Relaxed crystal structures

HfGeH (C2/m), relaxed in r2SCAN:
{"group": "C2/m", "cell": {"a": 9.828, "b": 3.676, "c": 5.373, "beta": 121.96}, "sites": [["Hf", "4i", 0.196, 0, 0.1681], ["Ge", "4i", 0.4812, 0, 0.7223], ["H", "4i", 0.2065, 0, 0.8106]]}

Y2GeS (I41/amd), relaxed in r2SCAN:
{"group": "I4_1/amd", "origin": 2, "cell": {"a": 5.721, "c": 11.483}, "sites": [["Y", "8e", 0, 0.25, 0.1249], ["Ge", "4a", 0, 0.75, 0.125], ["S", "4b", 0, 0.25, 0.375]]}

RbGeH (P21/m), relaxed in r2SCAN:
{"group": "P2_1/m", "cell": {"a": 5.426, "b": 4.198, "c": 7.188, "beta": 110.6}, "sites": [["Rb", "2e", 0.1657, 0.25, 0.2978], ["Ge", "2e", 0.4263, 0.25, 0.8822], ["H", "2e", 0.139, 0.25, 0.8992]]}

HfGeH (Cmcm), relaxed in r2SCAN:
{"group": "Cmcm", "cell": {"a": 3.584, "b": 9.944, "c": 4.387}, "sites": [["Hf", "4c", 0, 0.1519, 0.25], ["Ge", "4c", 0, 0.4325, 0.25], ["H", "4c", 0, 0.7466, 0.25]]}
